Relaxed structures from a DFT study of Al2O3 (R-3c); corundum-type structure, in shear on (0001) along [2-1-10]

They can include metastable forms, forms that only their symmetry keeps from distorting, and reference structures, such as a clean host or a free molecule. Many lattices were held, and may come from another functional.

The crystal (Al2O3), relaxed in r2SCAN with its shear strain held at 1.4% and its other strains free:
{"group": "P-1", "cell": {"a": 4.752, "b": 4.756, "c": 5.1, "alpha": 117.06, "beta": 90.36, "gamma": 119.93}, "sites": [["Al", "2i", 0.1482, 0.2955, 0.4445], ["Al", "2i", 0.3518, 0.7045, 0.0555], ["O", "2i", 0.0564, 0.8065, 0.2501], ["O", "2i", 0.2503, 0.8066, 0.7503], ["O", "2i", 0.4438, 0.5, 0.2501]]}

The crystal (Al2O3), relaxed in r2SCAN with its shear strain held at 3.5% and its other strains free:
{"group": "P-1", "cell": {"a": 4.747, "b": 4.758, "c": 5.063, "alpha": 116.18, "beta": 90.89, "gamma": 119.82}, "sites": [["Al", "2i", 0.1482, 0.294, 0.4444], ["Al", "2i", 0.3519, 0.7059, 0.0556], ["O", "2i", 0.0565, 0.8069, 0.2502], ["O", "2i", 0.2507, 0.8073, 0.7506], ["O", "2i", 0.4439, 0.5, 0.2503]]}

The crystal (Al2O3), relaxed in r2SCAN with its shear strain held at 7% and its other strains free:
{"group": "P-1", "cell": {"a": 4.737, "b": 4.764, "c": 5.008, "alpha": 114.69, "beta": 91.73, "gamma": 119.63}, "sites": [["Al", "2i", 0.1479, 0.2906, 0.4438], ["Al", "2i", 0.3524, 0.7084, 0.0561], ["O", "2i", 0.057, 0.8076, 0.2506], ["O", "2i", 0.2514, 0.8093, 0.7516], ["O", "2i", 0.444, 0.5, 0.2508]]}

The crystal (Al2O3), relaxed in r2SCAN with its shear strain held at 10.5% and its other strains free:
{"group": "P-1", "cell": {"a": 4.725, "b": 4.775, "c": 4.963, "alpha": 113.2, "beta": 92.5, "gamma": 119.42}, "sites": [["Al", "2i", 0.1476, 0.2861, 0.4423], ["Al", "2i", 0.3533, 0.7115, 0.0571], ["O", "2i", 0.0576, 0.8085, 0.2515], ["O", "2i", 0.252, 0.8127, 0.7536], ["O", "2i", 0.4443, 0.5003, 0.2514]]}

The crystal (Al2O3), relaxed in r2SCAN with its shear strain held at 14% and its other strains free:
{"group": "P-1", "cell": {"a": 4.707, "b": 4.795, "c": 4.928, "alpha": 111.75, "beta": 93.16, "gamma": 119.15}, "sites": [["Al", "2i", 0.1471, 0.2796, 0.4396], ["Al", "2i", 0.3551, 0.7153, 0.0585], ["O", "2i", 0.0593, 0.81, 0.2535], ["O", "2i", 0.2523, 0.8181, 0.7572], ["O", "2i", 0.4447, 0.5008, 0.2521]]}

The crystal (Al2O3), relaxed in r2SCAN with its shear strain held at 21% and its other strains free:
{"group": "P-1", "cell": {"a": 4.797, "b": 4.842, "c": 5.031, "alpha": 97.6, "beta": 107.62, "gamma": 118.33}, "sites": [["Al", "2i", 0.192, 0.6401, 0.8599], ["Al", "2i", 0.3162, 0.1679, 0.4816], ["O", "2i", 0.13, 0.9252, 0.7134], ["O", "2i", 0.2258, 0.7516, 0.2377], ["O", "2i", 0.4598, 0.5826, 0.7232]]}

The crystal (Al2O3), relaxed in r2SCAN with its shear strain held at 19.25% and its other strains free:
{"group": "P-1", "cell": {"a": 4.654, "b": 4.851, "c": 4.9, "alpha": 109.83, "beta": 93.57, "gamma": 118.41}, "sites": [["Al", "2i", 0.1468, 0.268, 0.4349], ["Al", "2i", 0.3645, 0.7284, 0.0665], ["O", "2i", 0.0693, 0.8195, 0.2637], ["O", "2i", 0.2502, 0.8271, 0.7673], ["O", "2i", 0.4456, 0.5002, 0.2518]]}

The crystal (Al2O3), relaxed in r2SCAN with its shear strain held at 17.5% and its other strains free:
{"group": "P-1", "cell": {"a": 4.677, "b": 4.829, "c": 4.906, "alpha": 110.43, "beta": 93.54, "gamma": 118.74}, "sites": [["Al", "2i", 0.1465, 0.2711, 0.4357], ["Al", "2i", 0.3597, 0.7219, 0.062], ["O", "2i", 0.064, 0.8141, 0.2585], ["O", "2i", 0.2516, 0.8251, 0.7634], ["O", "2i", 0.4451, 0.5005, 0.2522]]}

The crystal (Al2O3), relaxed in PBEsol with its shear strain held at 1.4% and its other strains free:
{"group": "P-1", "cell": {"a": 4.772, "b": 4.776, "c": 5.114, "alpha": 117.09, "beta": 90.36, "gamma": 119.93}, "sites": [["Al", "2i", 0.1479, 0.295, 0.4438], ["Al", "2i", 0.3521, 0.705, 0.0562], ["O", "2i", 0.0558, 0.806, 0.25], ["O", "2i", 0.2504, 0.8061, 0.7501], ["O", "2i", 0.4443, 0.4999, 0.2501]]}

The crystal (Al2O3), relaxed in PBEsol with its shear strain held at 3.5% and its other strains free:
{"group": "P-1", "cell": {"a": 4.767, "b": 4.777, "c": 5.077, "alpha": 116.21, "beta": 90.89, "gamma": 119.83}, "sites": [["Al", "2i", 0.1479, 0.2935, 0.4436], ["Al", "2i", 0.3522, 0.7063, 0.0564], ["O", "2i", 0.056, 0.8064, 0.2501], ["O", "2i", 0.2509, 0.8067, 0.7503], ["O", "2i", 0.4444, 0.4998, 0.2502]]}

The crystal (Al2O3), relaxed in PBEsol with its shear strain held at 7% and its other strains free:
{"group": "P-1", "cell": {"a": 4.758, "b": 4.783, "c": 5.022, "alpha": 114.72, "beta": 91.73, "gamma": 119.65}, "sites": [["Al", "2i", 0.1477, 0.2906, 0.4432], ["Al", "2i", 0.3525, 0.7086, 0.0568], ["O", "2i", 0.0562, 0.8071, 0.2503], ["O", "2i", 0.2517, 0.8086, 0.751], ["O", "2i", 0.4444, 0.4997, 0.2505]]}

The crystal (Al2O3), relaxed in PBEsol with its shear strain held at 10.5% and its other strains free:
{"group": "P-1", "cell": {"a": 4.747, "b": 4.793, "c": 4.976, "alpha": 113.22, "beta": 92.5, "gamma": 119.46}, "sites": [["Al", "2i", 0.1474, 0.2865, 0.442], ["Al", "2i", 0.3531, 0.7114, 0.0576], ["O", "2i", 0.0568, 0.8081, 0.251], ["O", "2i", 0.2524, 0.8118, 0.7525], ["O", "2i", 0.4447, 0.4998, 0.251]]}

The crystal (Al2O3), relaxed in PBEsol with its shear strain held at 14% and its other strains free:
{"group": "P-1", "cell": {"a": 4.73, "b": 4.81, "c": 4.94, "alpha": 111.74, "beta": 93.2, "gamma": 119.18}, "sites": [["Al", "2i", 0.1469, 0.2806, 0.4397], ["Al", "2i", 0.3546, 0.7148, 0.0588], ["O", "2i", 0.058, 0.8093, 0.2524], ["O", "2i", 0.253, 0.8168, 0.7556], ["O", "2i", 0.4448, 0.5, 0.2517]]}

The crystal (Al2O3), relaxed in PBEsol with its shear strain held at 17.5% and its other strains free:
{"group": "P-1", "cell": {"a": 4.704, "b": 4.838, "c": 4.917, "alpha": 110.36, "beta": 93.74, "gamma": 118.82}, "sites": [["Al", "2i", 0.1464, 0.2725, 0.4359], ["Al", "2i", 0.3575, 0.7196, 0.0609], ["O", "2i", 0.0607, 0.8116, 0.2556], ["O", "2i", 0.2531, 0.8239, 0.7609], ["O", "2i", 0.4451, 0.5, 0.2521]]}

The crystal (Al2O3), relaxed in PBEsol with its shear strain held at 21% and its other strains free:
{"group": "P-1", "cell": {"a": 4.663, "b": 4.884, "c": 4.91, "alpha": 109.17, "beta": 93.89, "gamma": 118.1}, "sites": [["Al", "2i", 0.1485, 0.2724, 0.4398], ["Al", "2i", 0.3701, 0.7409, 0.0787], ["O", "2i", 0.0762, 0.8315, 0.27], ["O", "2i", 0.249, 0.8194, 0.7658], ["O", "2i", 0.4434, 0.5006, 0.2512]]}

The crystal (Al2O3), relaxed in PBEsol with its shear strain held at 20.12% and its other strains free:
{"group": "P-1", "cell": {"a": 4.673, "b": 4.871, "c": 4.909, "alpha": 109.46, "beta": 93.83, "gamma": 118.31}, "sites": [["Al", "2i", 0.1475, 0.2705, 0.437], ["Al", "2i", 0.3656, 0.7326, 0.0712], ["O", "2i", 0.0703, 0.8232, 0.2647], ["O", "2i", 0.2506, 0.8233, 0.7652], ["O", "2i", 0.4446, 0.5, 0.2515]]}

The crystal (Al2O3), relaxed in PBEsol with its shear strain held at 19.25% and its other strains free:
{"group": "P-1", "cell": {"a": 4.684, "b": 4.859, "c": 4.91, "alpha": 109.74, "beta": 93.81, "gamma": 118.51}, "sites": [["Al", "2i", 0.147, 0.2708, 0.4364], ["Al", "2i", 0.3623, 0.7273, 0.0669], ["O", "2i", 0.0664, 0.8183, 0.261], ["O", "2i", 0.2517, 0.8242, 0.7637], ["O", "2i", 0.4449, 0.5, 0.2518]]}

The crystal (Al2O3), relaxed in PBEsol with its shear strain held at 18.6% and its other strains free:
{"group": "P-1", "cell": {"a": 4.691, "b": 4.851, "c": 4.912, "alpha": 109.98, "beta": 93.75, "gamma": 118.62}, "sites": [["Al", "2i", 0.1467, 0.2713, 0.4361], ["Al", "2i", 0.3606, 0.7244, 0.0646], ["O", "2i", 0.0644, 0.8158, 0.2591], ["O", "2i", 0.2522, 0.8243, 0.7628], ["O", "2i", 0.4451, 0.4999, 0.2519]]}

The crystal (Al2O3), relaxed in RPBE with its shear strain held at 1.4% and its other strains free:
{"group": "P-1", "cell": {"a": 4.835, "b": 4.839, "c": 5.19, "alpha": 117.05, "beta": 90.37, "gamma": 119.92}, "sites": [["Al", "2i", 0.1479, 0.2948, 0.4436], ["Al", "2i", 0.3521, 0.7052, 0.0564], ["O", "2i", 0.0564, 0.8065, 0.2503], ["O", "2i", 0.2502, 0.8068, 0.7505], ["O", "2i", 0.4437, 0.5002, 0.2503]]}

The crystal (Al2O3), relaxed in RPBE with its shear strain held at 3.5% and its other strains free:
{"group": "P-1", "cell": {"a": 4.828, "b": 4.841, "c": 5.153, "alpha": 116.18, "beta": 90.9, "gamma": 119.79}, "sites": [["Al", "2i", 0.1477, 0.293, 0.4434], ["Al", "2i", 0.3522, 0.7067, 0.0566], ["O", "2i", 0.0566, 0.8069, 0.2506], ["O", "2i", 0.2505, 0.8077, 0.7514], ["O", "2i", 0.4439, 0.5004, 0.2507]]}

The crystal (Al2O3), relaxed in RPBE with its shear strain held at 7% and its other strains free:
{"group": "P-1", "cell": {"a": 4.817, "b": 4.849, "c": 5.098, "alpha": 114.71, "beta": 91.74, "gamma": 119.59}, "sites": [["Al", "2i", 0.1475, 0.2895, 0.4426], ["Al", "2i", 0.3527, 0.7095, 0.0573], ["O", "2i", 0.0572, 0.8078, 0.2515], ["O", "2i", 0.251, 0.8101, 0.7532], ["O", "2i", 0.4441, 0.5009, 0.2514]]}

The crystal (Al2O3), relaxed in RPBE with its shear strain held at 10.5% and its other strains free:
{"group": "P-1", "cell": {"a": 4.802, "b": 4.863, "c": 5.054, "alpha": 113.25, "beta": 92.49, "gamma": 119.36}, "sites": [["Al", "2i", 0.1468, 0.2842, 0.4408], ["Al", "2i", 0.3539, 0.713, 0.0586], ["O", "2i", 0.0583, 0.8089, 0.2531], ["O", "2i", 0.2514, 0.8141, 0.7562], ["O", "2i", 0.4441, 0.5015, 0.2524]]}

The crystal (Al2O3), relaxed in RPBE with its shear strain held at 14% and its other strains free:
{"group": "P-1", "cell": {"a": 4.781, "b": 4.889, "c": 5.022, "alpha": 111.84, "beta": 93.08, "gamma": 119.07}, "sites": [["Al", "2i", 0.1461, 0.2765, 0.4373], ["Al", "2i", 0.3563, 0.7178, 0.0607], ["O", "2i", 0.0608, 0.811, 0.2562], ["O", "2i", 0.2513, 0.8203, 0.7612], ["O", "2i", 0.4445, 0.5021, 0.2532]]}

The crystal (Al2O3), relaxed in RPBE with its shear strain held at 17.5% and its other strains free:
{"group": "P-1", "cell": {"a": 4.744, "b": 4.928, "c": 5.0, "alpha": 110.59, "beta": 93.27, "gamma": 118.54}, "sites": [["Al", "2i", 0.1458, 0.2697, 0.435], ["Al", "2i", 0.3639, 0.7287, 0.0679], ["O", "2i", 0.0694, 0.8196, 0.2649], ["O", "2i", 0.2496, 0.8248, 0.7678], ["O", "2i", 0.4449, 0.5019, 0.2527]]}

The crystal (Al2O3), relaxed in RPBE with its shear strain held at 19.25% and its other strains free:
{"group": "P-1", "cell": {"a": 4.862, "b": 4.951, "c": 5.13, "alpha": 96.97, "beta": 108.24, "gamma": 118.49}, "sites": [["Al", "2i", 0.1929, 0.6407, 0.859], ["Al", "2i", 0.3178, 0.1702, 0.4834], ["O", "2i", 0.1323, 0.9264, 0.7137], ["O", "2i", 0.2239, 0.75, 0.235], ["O", "2i", 0.4578, 0.582, 0.7209]]}

The crystal (Al2O3), relaxed in RPBE with its shear strain held at 18.37% and its other strains free:
{"group": "P-1", "cell": {"a": 4.737, "b": 4.936, "c": 5.002, "alpha": 110.27, "beta": 93.41, "gamma": 118.3}, "sites": [["Al", "2i", 0.1473, 0.2719, 0.4379], ["Al", "2i", 0.368, 0.7376, 0.0761], ["O", "2i", 0.0751, 0.8277, 0.2701], ["O", "2i", 0.2479, 0.8209, 0.7686], ["O", "2i", 0.4438, 0.503, 0.2529]]}

The crystal (Al2O3), relaxed in RPBE with its shear strain held at 17.94% and its other strains free:
{"group": "P-1", "cell": {"a": 4.742, "b": 4.93, "c": 5.001, "alpha": 110.42, "beta": 93.38, "gamma": 118.41}, "sites": [["Al", "2i", 0.1468, 0.2713, 0.4369], ["Al", "2i", 0.3659, 0.7336, 0.0726], ["O", "2i", 0.0723, 0.8241, 0.2674], ["O", "2i", 0.2487, 0.8223, 0.7678], ["O", "2i", 0.444, 0.5025, 0.2528]]}

The crystal (Al2O3), relaxed in RPBE with its shear strain held at 16.13% and its other strains free:
{"group": "P-1", "cell": {"a": 4.762, "b": 4.909, "c": 5.007, "alpha": 111.04, "beta": 93.3, "gamma": 118.77}, "sites": [["Al", "2i", 0.146, 0.2724, 0.4358], ["Al", "2i", 0.3599, 0.7235, 0.0644], ["O", "2i", 0.0649, 0.8152, 0.2604], ["O", "2i", 0.2506, 0.8232, 0.7648], ["O", "2i", 0.4446, 0.5022, 0.2532]]}
